Relaxed structures from a DFT study of the aqueous equilibrium [ZrF(OH)(H2O)6]²⁺ ⇌ [ZrF(OH)2(H2O)4]⁺ + H2O + H⁺

They can include metastable forms and fragments. Learned potentials proposed many of the starting structures.

A dissolved species (1 F, 11 H, 6 O and 1 Zr atoms, charge +2, singlet), relaxed in B3LYP-D4 in a continuum of water:
19
pbc="F F F"
Zr 0.431 -0.512 -0.06
F 1.757 -1.699 0.789
O -0.273 0.899 1.592
O -0.753 -1.979 1.184
O -1.827 -0.401 -0.618
O 2.311 0.709 0.126
O 0.222 1.516 -1.217
O 0.6 -1.308 -1.813
H -0.081 1.851 1.542
H -1.166 0.814 1.967
H -1.709 -1.903 1.339
H -0.353 -2.383 1.972
H -2.005 -0.236 -1.559
H -2.372 0.236 -0.126
H 2.326 1.67 -0.018
H 3.001 0.485 0.772
H 0.202 1.435 -2.185
H -0.553 2.052 -0.977
H 0.242 -1.246 -2.71

A dissolved species (1 F, 13 H, 7 O and 1 Zr atoms, charge +2, singlet), relaxed in B3LYP-D4 in a continuum of water:
22
pbc="F F F"
Zr -0.462 -0.14 -0.196
F -2.338 0.227 0.309
O -1.109 -2.26 0.448
O -0.69 -1.204 -1.856
O 0.269 1.811 0.743
O 1.32 0.63 -1.512
O -0.562 -0.347 2.189
O -1.194 1.555 -1.591
O 1.458 -1.172 0.501
H -0.778 -3.001 -0.086
H -0.976 -2.495 1.382
H -0.554 -0.821 -2.736
H 0.568 2.56 0.2
H 0.824 1.798 1.54
H 1.742 -0.038 -2.078
H 2.043 1.124 -1.089
H -1.235 0.21 2.613
H 0.251 -0.228 2.707
H -0.513 2.047 -2.08
H -1.802 2.213 -1.216
H 2.288 -0.671 0.562
H 1.45 -1.797 1.245

A dissolved species (1 F, 9 H, 5 O and 1 Zr atoms, charge +2, singlet), relaxed in B3LYP-D4 in a continuum of water:
16
pbc="F F F"
Zr -0.614 -0.157 -0.24
F -1.261 -1.027 -1.86
O 0.772 0.688 1.335
O -0.287 -2.015 0.883
O -0.422 1.85 -1.094
O 1.393 -0.552 -1.194
O -2.235 0.252 0.659
H 1.223 1.538 1.194
H -3.03 0.487 1.154
H 0.373 2.17 -1.555
H 2.256 -0.287 -0.834
H -0.715 -2.206 1.736
H -0.928 2.622 -0.788
H 1.545 -0.958 -2.063
H 0.542 -2.523 0.842
H 1.388 0.117 1.825

A dissolved species (1 F, 11 H, 6 O and 1 Zr atoms, charge +2, singlet), relaxed in B3LYP-D4 in a continuum of water:
19
pbc="F F F"
Zr 0.454 -0.497 -0.022
F 1.8 -1.594 0.913
O -0.34 0.942 1.554
O -0.714 -1.975 1.215
O -1.8 -0.468 -0.633
O 2.281 0.803 0.154
O 0.198 1.471 -1.27
O 0.698 -1.349 -1.739
H -0.193 1.9 1.475
H -1.232 0.825 1.922
H -1.68 -1.953 1.314
H -0.337 -2.369 2.02
H -1.961 -0.331 -1.582
H -2.367 0.174 -0.171
H 2.263 1.756 -0.037
H 2.957 0.64 0.833
H 0.186 1.348 -2.234
H -0.592 1.998 -1.058
H 0.38 -1.32 -2.653

A dissolved species with 12 outer waters (1 F, 35 H, 18 O and 1 Zr atoms, charge +2, singlet), relaxed in B3LYP-D4 in a continuum of water:
55
pbc="F F F"
Zr 1.413 -0.591 -0.187
F 2.842 -1.515 0.834
O 0.197 0.633 1.381
O 0.377 -2.244 0.933
O -0.762 -0.915 -1.047
O 2.922 1 0.353
O 1.032 1.311 -1.448
O 1.949 -1.378 -1.872
H 0.185 1.604 1.147
H -0.766 0.379 1.372
H -0.588 -2.333 0.894
H 0.661 -2.436 1.884
H -0.877 -0.47 -1.926
H -1.468 -0.55 -0.444
H 2.743 1.929 0.138
H 3.338 0.979 1.273
H 0.461 1.149 -2.239
H 0.618 2.054 -0.933
H 1.654 -1.439 -2.812
O 1.169 -2.615 3.404
H 1.269 -1.673 3.687
H 0.488 -2.99 3.983
O 1 5.454 1.017
H 1.431 5.432 1.887
H 1.693 5.764 0.412
O -0.442 -3.845 -4.287
H -0.807 -3.778 -3.367
H -1.218 -3.851 -4.868
O 0.967 -1.559 -4.422
H 0.468 -2.42 -4.468
H 1.545 -1.529 -5.2
O -4.384 -1.207 2.04
H -4.136 -1.58 2.901
H -4.687 -1.97 1.523
O 1.462 0.082 3.775
H 0.931 0.355 2.989
H 1.061 0.527 4.537
O -2.824 2.811 0.164
H -3.234 2.982 -0.7
H -3.345 3.333 0.795
O -0.587 0.381 -3.405
H -1.253 0.787 -3.979
H -0.073 -0.264 -3.955
O -1.291 -3.586 -1.701
H -2.243 -3.722 -1.581
H -1.131 -2.653 -1.433
O -2.357 0.143 0.803
H -2.672 1.052 0.597
H -3.091 -0.338 1.256
O -0.053 3.038 0.292
H -1.031 3.124 0.236
H 0.316 3.916 0.555
O 3.892 0.872 2.788
H 4.166 1.729 3.149
H 3.068 0.63 3.278

A dissolved species with 12 outer waters (1 F, 35 H, 18 O and 1 Zr atoms, charge +2, singlet), relaxed in B3LYP-D4 in a continuum of water:
55
pbc="F F F"
Zr 1.376 -1.446 -0.143
F 3.012 -2.522 0.316
O 0.589 -0.301 1.699
O 0.655 -3.173 1.095
O -0.961 -1.737 -0.485
O 3.036 0.029 -0.056
O 0.641 0.494 -1.027
O 1.386 -2.114 -1.998
H 0.79 0.672 1.695
H -0.401 -0.374 1.817
H -0.277 -3.517 1.278
H 1.291 -3.749 1.545
H -1.208 -1.477 -1.403
H -1.533 -1.26 0.165
H 2.994 1.004 -0.236
H 3.96 -0.236 0.199
H 1.084 0.946 -1.784
H -0.307 0.785 -1.025
H 0.689 -1.935 -2.667
O -1.395 3.317 0.874
H -0.483 3.068 1.174
H -1.4 4.28 0.772
O 2.765 2.66 -0.568
H 3.538 3.245 -0.592
H 2.389 2.658 -1.474
O -1.049 -1.273 -3.204
H -1.638 -1.753 -3.805
H -1.062 -0.336 -3.51
O -3.308 1.809 2.149
H -2.682 2.442 1.725
H -4.144 1.924 1.672
O -1.694 -4.179 1.62
H -2.249 -4.192 0.825
H -2.192 -3.63 2.271
O -0.996 1.478 -3.733
H -1.555 1.901 -4.402
H -1.42 1.663 -2.861
O 5.36 -1.124 0.596
H 4.794 -1.918 0.649
H 5.675 -0.976 1.502
O -1.822 1.549 -1.133
H -2.572 1 -0.86
H -1.743 2.264 -0.452
O 1.059 2.388 1.597
H 1.458 2.785 2.387
H 1.688 2.571 0.859
O 1.606 2.006 -3.058
H 2.215 1.585 -3.684
H 0.71 1.945 -3.47
O -2.071 -0.574 1.692
H -2.563 0.273 1.836
H -2.438 -1.221 2.335
O -2.996 -2.536 3.426
H -2.644 -2.535 4.331
H -3.955 -2.651 3.527

A dissolved species with 12 outer waters (1 F, 37 H, 19 O and 1 Zr atoms, charge +2, singlet), relaxed in B3LYP-D4 in a continuum of water:
58
pbc="F F F"
Zr -1.051 -0.352 -0.673
F -3.021 -0.407 -0.371
O -1.511 -2.589 -0.358
O -1.019 -1.198 -2.488
O -0.609 1.549 0.512
O 0.726 0.724 -1.739
O -1.452 -0.734 1.719
O -2.021 1.397 -1.85
O 0.85 -1.233 0.175
H -0.828 -3.288 -0.572
H -1.845 -2.806 0.525
H -0.754 -0.696 -3.272
H -0.237 2.378 0.119
H -0.18 1.433 1.401
H 1.221 0.215 -2.441
H 1.409 1.239 -1.246
H -2.286 -0.264 1.993
H -0.742 -0.33 2.266
H -1.479 2.013 -2.404
H -2.6 1.944 -1.283
H 1.555 -0.626 0.535
H 0.819 -2.005 0.806
O 0.386 3.938 -0.282
H 0.257 4.611 0.406
H 0.03 4.33 -1.096
O -1.41 -3.17 3.114
H -1.41 -3.042 4.074
H -1.541 -2.274 2.729
O 2.016 -0.639 -3.647
H 2.209 -1.449 -3.115
H 2.882 -0.264 -3.868
O -3.704 0.588 2.463
H -3.686 1.363 1.857
H -3.647 0.963 3.355
O -0.308 2.716 -3.471
H -0.035 3.637 -3.342
H 0.337 2.178 -2.97
O 0.932 -3.392 1.772
H 1.713 -3.463 2.342
H 0.145 -3.394 2.375
O 2.586 2.346 -0.526
H 3.299 2.671 -1.095
H 1.947 3.088 -0.42
O -3.232 2.581 0.542
H -3.324 3.524 0.747
H -2.287 2.371 0.698
O 2.705 0.348 1.278
H 2.812 1.123 0.673
H 3.591 -0.006 1.444
O 2.214 -2.681 -1.843
H 1.827 -2.113 -1.139
H 3.111 -2.89 -1.538
O 0.54 0.823 2.819
H 1.453 0.676 2.477
H 0.613 1.363 3.62
O 0.35 -4.48 -0.722
H 0.656 -4.325 0.198
H 1.027 -4.021 -1.264

A dissolved species with 12 outer waters (1 F, 37 H, 19 O and 1 Zr atoms, charge +2, singlet), relaxed in B3LYP-D4 in a continuum of water:
58
pbc="F F F"
Zr -1.209 0.201 0.036
F -3.178 0.616 0.247
O -2.072 -1.916 0.475
O -1.322 -0.717 -1.765
O -0.576 2.096 1.065
O 0.759 0.808 -0.946
O -1.638 -0.056 2.348
O -1.753 1.969 -1.373
O 0.49 -1.006 0.966
H -1.947 -2.57 -0.25
H -1.707 -2.351 1.28
H -0.979 -0.262 -2.559
H -0.122 2.82 0.562
H -0.161 2.022 1.961
H 1.221 0.153 -1.525
H 1.47 1.307 -0.483
H -2.51 0.301 2.644
H -0.956 0.342 2.933
H -1.073 2.421 -1.936
H -2.275 2.669 -0.953
H 1.283 -0.518 1.321
H 0.225 -1.671 1.655
O -0.476 -3.025 2.423
H 0.055 -3.796 2.093
H -0.531 -3.105 3.387
O 2.787 2.325 0.198
H 3.539 2.427 -0.405
H 2.208 3.11 0.055
O 0.114 0.497 -3.986
H 0.856 -0.077 -3.694
H -0.023 0.3 -4.925
O 0.732 3.984 -0.395
H 0.567 4.932 -0.286
H 0.572 3.778 -1.342
O -4.193 0.849 2.726
H -4.1 0.913 1.752
H -4.287 1.764 3.031
O 2.518 0.365 2.051
H 2.754 1.095 1.429
H 3.346 -0.072 2.3
O -1.316 -3.323 -1.773
H -1.353 -2.351 -2.005
H -1.819 -3.8 -2.449
O 1.28 -3.015 -0.889
H 0.415 -3.266 -1.288
H 1.044 -2.301 -0.257
O 0.128 3.057 -2.989
H 0.236 2.184 -3.445
H -0.221 3.665 -3.658
O 1.005 -4.917 1.157
H 1.853 -5.147 1.567
H 1.235 -4.328 0.401
O 0.43 1.373 3.452
H 0.576 1.894 4.255
H 1.306 1.023 3.162
O 1.998 -0.975 -2.598
H 2.96 -0.886 -2.672
H 1.837 -1.808 -2.088

A dissolved species (1 F, 10 H, 6 O and 1 Zr atoms, charge +1, singlet), relaxed in B3LYP-D4 in a continuum of water:
18
pbc="F F F"
Zr -0.06 0.421 0.4
F -0.472 1.749 1.829
O -1.595 -0.841 0.607
O 1.012 -0.319 2.3
O -0.456 -0.071 -1.885
O 1.098 -1.614 -0.003
O -1.34 2.067 -0.587
O 1.621 1.173 -0.372
H 2.224 0.934 -1.088
H 1.26 -1.257 2.347
H 0.534 -2.357 -0.27
H -1.964 2.556 -0.026
H -1.887 -1.649 0.164
H -0.946 -0.894 -2.048
H 0.637 -0.074 3.162
H -1.802 1.852 -1.413
H 0.336 -0.117 -2.445
H 1.801 -1.559 -0.671

A dissolved species (1 F, 8 H, 5 O and 1 Zr atoms, charge +1, singlet), relaxed in B3LYP-D4 in a continuum of water:
15
pbc="F F F"
Zr 0.814 0.071 0.202
F 2.207 0.635 -1.082
O -0.253 -1.236 -1.347
O -1.234 -0.162 1.175
O 1.227 1.203 1.738
O 1.56 -1.654 0.805
O -0.381 1.636 -0.985
H -0.411 -2.181 -1.185
H -1.002 -0.908 -1.872
H -1.587 0.533 1.755
H -1.986 -0.518 0.672
H 0.946 1.579 2.581
H 1.618 -2.512 0.359
H -1.348 1.683 -0.902
H -0.172 1.833 -1.913

A dissolved species (1 F, 12 H, 7 O and 1 Zr atoms, charge +1, singlet), relaxed in B3LYP-D4 in a continuum of water:
21
pbc="F F F"
Zr 0.261 -0.094 -0.037
F 1.668 -1.07 -1.057
O -0.459 1.173 1.907
O -0.226 -1.531 1.32
O 1.027 1.803 -0.165
O -1.89 0.724 -0.295
O -0.052 0.523 -2.344
O 2.085 -0.07 1.464
O -1.077 -1.743 -1.145
H -0.355 0.765 2.781
H 0.028 2.013 1.941
H -0.012 -1.467 2.261
H 1.113 2.113 -1.079
H -2.551 0.081 -0.601
H -2.233 1.113 0.527
H -0.938 0.806 -2.623
H 0.239 -0.126 -3.005
H 2.485 -0.937 1.638
H 2.808 0.5 1.153
H -1.1 -2.549 -0.602
H -0.823 -2.026 -2.039

A dissolved species (1 F, 6 H, 4 O and 1 Zr atoms, charge +1, singlet), relaxed in B3LYP-D4 in a continuum of water:
12
pbc="F F F"
Zr 0.295 -0.286 -0.643
F 1.889 -1.232 -1.298
O 0.397 1.372 -1.66
O -1.16 0.72 0.776
O -1.129 -1.497 -1.191
O 1.306 -0.565 1.331
H 1.043 -0.089 2.137
H -2.02 -1.315 -1.525
H -0.925 1.559 1.209
H -0.3 1.954 -1.998
H -1.639 0.191 1.437
H 2.242 -0.812 1.425

A dissolved species with 12 outer waters (1 F, 32 H, 17 O and 1 Zr atoms, charge +1, singlet), relaxed in B3LYP-D4 in a continuum of water:
51
pbc="F F F"
Zr 1.026 0.284 1.63
F 2.467 1.284 0.655
O 0.103 -0.381 -0.341
O -0.895 -0.436 2.484
O 1.447 0.905 3.453
O 1.921 -1.484 1.653
O -0.19 2.12 1.082
H -0.446 -1.216 -0.403
H -0.35 0.285 -0.928
H -1.151 -0.171 3.38
H -1.741 -0.679 1.971
H 1.092 1.454 4.164
H 2.192 -2.104 0.931
H -1.155 1.969 0.886
H 0.141 2.664 0.322
O -2.99 -0.977 1.086
H -3.022 -0.081 0.671
H -2.584 -1.571 0.418
O -1.073 1.404 -1.966
H -1.098 1.221 -2.917
H -0.525 2.22 -1.844
O 2.512 -3.301 -0.322
H 1.692 -3.822 -0.182
H 2.335 -2.732 -1.102
O 0.501 -3.44 2.964
H -0.318 -3.039 3.293
H 1.014 -2.681 2.587
O -1.415 -2.551 -0.581
H -1.62 -2.76 -1.504
H -0.924 -3.337 -0.222
O 2.798 3.251 -2.558
H 3.162 2.352 -2.345
H 2.633 3.241 -3.513
O -2.707 1.597 0.22
H -3.417 2.282 0.243
H -2.368 1.569 -0.701
O 0.102 -4.501 0.499
H 0.189 -4.231 1.452
H -0.157 -5.435 0.502
O 0.49 3.473 -1.184
H 0.182 4.388 -1.265
H 1.355 3.427 -1.677
O 3.746 0.846 -1.702
H 3.209 0.09 -2.03
H 3.393 0.99 -0.799
O -4.708 3.477 0.396
H -5.37 3.4 -0.31
H -4.388 4.391 0.327
O 2.014 -1.291 -2.204
H 1.577 -1.432 -3.058
H 1.319 -0.931 -1.61

A dissolved species with 12 outer waters (1 F, 32 H, 17 O and 1 Zr atoms, charge +1, singlet), relaxed in B3LYP-D4 in a continuum of water:
51
pbc="F F F"
Zr 1.611 0.451 0.366
F 3.463 0.951 -0.24
O 1.366 -0.932 -1.422
O -0.588 0.17 0.495
O 1.407 1.716 1.898
O 2.131 -1.198 1.365
O 0.993 1.965 -1.191
H 1.444 -1.891 -1.174
H 0.576 -0.867 -2.021
H -0.93 0.326 1.416
H -1.119 -0.577 0.092
H 1.208 2.658 1.707
H 2.235 -2.071 0.941
H 0.071 1.91 -1.585
H 1.602 2.19 -1.958
O 2.578 2.555 -3.233
H 3.297 1.876 -3.192
H 2.119 2.396 -4.072
O -1.365 1.776 -2.381
H -2.119 1.871 -1.78
H -1.335 0.815 -2.609
O 0.111 -1.976 3.099
H -0.398 -1.149 3.223
H 0.887 -1.681 2.564
O -4.658 -1.61 0.093
H -5.219 -1.499 -0.692
H -4.844 -0.828 0.637
O -0.915 0.671 3.092
H -1.572 1.304 3.468
H -0.087 1.177 2.932
O 1.585 -3.394 -0.369
H 0.751 -3.623 0.111
H 1.891 -4.207 -0.798
O -0.718 -3.611 1.097
H -0.502 -3.057 1.895
H -1.094 -4.439 1.432
O 0.866 4.188 0.624
H 0.861 3.547 -0.118
H -0.047 4.506 0.683
O 4.529 0.706 -2.718
H 4.343 -0.179 -3.068
H 4.222 0.679 -1.786
O -0.952 -0.888 -2.795
H -1.091 -1.396 -3.608
H -1.431 -1.365 -2.069
O -1.993 -1.835 -0.52
H -2.954 -1.761 -0.302
H -1.631 -2.58 0.02
O -2.836 2.342 4.148
H -3.255 2.915 3.486
H -2.497 2.955 4.82

A dissolved species with 12 outer waters (1 F, 34 H, 18 O and 1 Zr atoms, charge +1, singlet), relaxed in B3LYP-D4 in a continuum of water:
54
pbc="F F F"
Zr 0.248 -0.091 1.104
F 1.666 -1.027 2.155
O -0.076 1.259 -0.748
O -2.067 0.707 1.2
O -0.648 -1.542 -0.087
O 0.532 1.675 2.038
O -0.785 -1.09 2.881
O 2.056 -0.26 -0.216
H -0.115 2.244 -0.702
H -2.084 1.698 1.217
H -1.762 -1.049 3.016
H -0.103 2.408 2.113
H 2.499 -1.157 -0.22
H -1.599 -1.56 -0.289
H -0.498 -2.028 3.063
H -0.616 0.973 -1.523
H -2.561 0.411 0.39
H 1.999 0.037 -1.153
O -1.515 0.311 -2.876
H -0.939 -0.473 -3.04
H -1.592 0.785 -3.717
O 2.093 0.259 -2.94
H 1.539 0.981 -3.276
H 1.502 -0.532 -2.971
O 2.357 3.327 0.655
H 1.861 2.638 1.153
H 2.849 2.855 -0.055
O 0.246 -1.745 -2.64
H 0.183 -2.657 -2.958
H -0.014 -1.758 -1.679
O 0.014 3.973 -0.506
H 0.057 4.551 -1.282
H 0.936 3.913 -0.135
O 3.041 -2.74 -0.206
H 2.212 -3.235 0.011
H 3.291 -3.041 -1.093
O 0.039 -3.63 3.197
H 0.241 -3.833 2.25
H -0.673 -4.24 3.442
O -1.79 3.386 1.451
H -1.263 3.772 0.713
H -2.476 4.034 1.671
O -3.267 -0.426 -0.924
H -4.215 -0.334 -1.102
H -2.801 -0.132 -1.742
O 3.787 2.257 -1.513
H 3.338 1.525 -1.976
H 4.648 1.891 -1.256
O -3.465 -0.591 3.162
H -4.066 -1.233 2.753
H -3.189 0.004 2.428
O 0.611 -3.832 0.513
H 0.275 -4.588 0.009
H 0.059 -3.048 0.239

A dissolved species with 12 outer waters (1 F, 34 H, 18 O and 1 Zr atoms, charge +1, singlet), relaxed in B3LYP-D4 in a continuum of water:
54
pbc="F F F"
Zr 1.139 -0.433 0.827
F 2.012 -2.235 1.116
O 1.037 1.22 -0.738
O -0.72 0.815 1.531
O -0.289 -1.262 -0.389
O 2.026 0.832 2.161
O 0.116 -1.457 2.741
O 3.103 -0.295 -0.315
H 1.552 2.022 -0.486
H -0.836 1.746 1.22
H -0.801 -1.829 2.605
H 1.629 1.223 2.954
H 3.779 -0.984 -0.094
H -1.148 -0.852 -0.578
H 0.659 -2.218 3.001
H 0.162 1.496 -1.119
H -1.622 0.412 1.446
H 3.041 -0.265 -1.316
O -3.393 -0.025 -1.43
H -3.155 -0.906 -1.808
H -2.665 0.598 -1.647
O 2.898 -0.392 -2.962
H 2.024 -0.857 -3.043
H 2.762 0.478 -3.367
O -2.333 -2.475 2.294
H -2.8 -1.677 1.937
H -2.84 -2.76 3.07
O 0.74 5.011 0.768
H 0.816 5.497 1.603
H 1.48 4.355 0.779
O 0.541 -1.759 -2.949
H -0.141 -1.368 -3.516
H 0.23 -1.593 -2.023
O -1.499 -3.676 -0.126
H -0.909 -2.889 -0.222
H -1.936 -3.493 0.731
O -1.358 3.319 0.645
H -2.127 3.695 1.098
H -0.632 3.997 0.717
O 2.585 3.017 0.621
H 3.529 3.133 0.435
H 2.518 2.273 1.276
O -1.38 1.925 -1.673
H -1.525 2.543 -0.912
H -1.378 2.48 -2.467
O -2.927 -2.622 -2.267
H -2.477 -3.062 -1.504
H -2.299 -2.706 -3.001
O 4.654 -2.365 0.562
H 3.77 -2.651 0.869
H 4.909 -3.013 -0.113
O -3.227 -0.18 1.219
H -3.939 0.345 1.613
H -3.356 -0.135 0.227

A dissolved species with 12 outer waters (1 F, 36 H, 19 O and 1 Zr atoms, charge +1, singlet), relaxed in B3LYP-D4 in a continuum of water:
57
pbc="F F F"
Zr 1.101 -0.049 -0.704
F 2.283 -0.573 -2.231
O 1.122 0.672 1.549
O 1.024 -1.808 0.408
O 1.636 1.988 -0.63
O -1.008 0.413 -0.159
O 0.196 0.976 -2.64
O 3.298 -0.24 0.171
O -0.229 -1.657 -1.956
H 0.555 0.327 2.282
H 1.163 1.632 1.667
H 1.546 -1.865 1.23
H 1.58 2.359 -1.524
H -1.789 0.021 -0.615
H -1.32 0.888 0.655
H -0.753 1.285 -2.659
H 0.295 0.427 -3.446
H 3.302 -0.686 1.047
H 3.717 0.643 0.32
H 0.064 -2.579 -1.757
H -0.106 -1.549 -2.928
O -0.274 3.626 0.544
H 0.404 3.048 0.114
H -0.742 3.034 1.168
O -0.464 0.022 3.645
H -0.873 -0.883 3.734
H -0.101 0.247 4.515
O -1.468 -2.687 0.998
H -2.078 -2.075 0.559
H -0.563 -2.339 0.771
O -1.544 -2.432 3.685
H -1.587 -2.563 2.7
H -2.464 -2.454 3.988
O -1.797 1.745 2.028
H -2.747 1.844 2.186
H -1.444 1.179 2.757
O 4.052 2.391 0.378
H 3.117 2.404 0.024
H 3.991 2.739 1.28
O -2.39 3.902 -1.179
H -1.614 3.825 -0.565
H -3.159 4.003 -0.598
O 2.954 -1.691 2.51
H 2.766 -1.209 3.331
H 3.544 -2.417 2.767
O -2.373 1.73 -2.841
H -2.79 0.951 -2.427
H -2.467 2.474 -2.195
O 0.15 -1.004 -4.602
H -0.592 -1.061 -5.225
H 0.916 -1.363 -5.075
O 0.95 -3.994 -1.116
H 0.354 -4.642 -0.711
H 1.099 -3.303 -0.415
O -2.861 -0.843 -1.674
H -3.512 -1.437 -1.27
H -2.07 -1.392 -1.872

A dissolved species with 12 outer waters (1 F, 36 H, 19 O and 1 Zr atoms, charge +1, singlet), relaxed in B3LYP-D4 in a continuum of water:
57
pbc="F F F"
Zr 0.445 0.273 0.409
F 1.853 -0.766 -0.651
O -0.125 1.487 2.378
O -0.284 -1.184 1.723
O 1.579 2.041 0.286
O -1.567 1.313 0.231
O 0.209 1.121 -1.776
O 2.191 -0.119 1.933
O -0.844 -1.209 -0.802
H 0.195 1.089 3.223
H 0.193 2.423 2.389
H 0.027 -1.161 2.639
H 1.561 2.359 -0.629
H -2.37 0.804 -0.09
H -1.805 1.666 1.105
H -0.698 1.192 -2.168
H 0.746 0.633 -2.445
H 2.523 -1.062 1.964
H 2.982 0.454 1.776
H -0.853 -2.136 -0.476
H -0.883 -1.252 -1.789
O -3.002 -1.368 1.947
H -3.195 -2.315 2.015
H -2.013 -1.31 1.87
O -1.111 -1.278 -3.516
H -1.626 -0.436 -3.523
H -1.697 -1.963 -3.873
O 1.118 0.222 4.465
H 1.594 0.81 5.07
H 1.732 0.064 3.714
O -2.209 1.168 -3.025
H -2.97 1.168 -2.424
H -2.37 1.896 -3.677
O -3.771 -0.066 -0.304
H -3.689 -0.666 -1.062
H -3.591 -0.635 0.49
O 3.107 -2.63 2.075
H 2.669 -3.107 2.796
H 2.779 -3.056 1.243
O 4.051 1.743 1.235
H 3.192 2.028 0.819
H 4.222 2.391 1.935
O 1.025 3.946 2.051
H 0.431 4.612 1.674
H 1.307 3.376 1.283
O 1.602 -0.614 -3.422
H 1.862 -0.958 -2.546
H 0.73 -1.027 -3.599
O 2.112 -3.476 -0.334
H 2.039 -2.532 -0.582
H 1.197 -3.711 -0.067
O -2.543 3.139 -4.877
H -3.409 3.115 -5.315
H -2.487 4.03 -4.498
O -0.514 -3.573 0.584
H -0.43 -2.808 1.215
H -1.214 -4.147 0.929
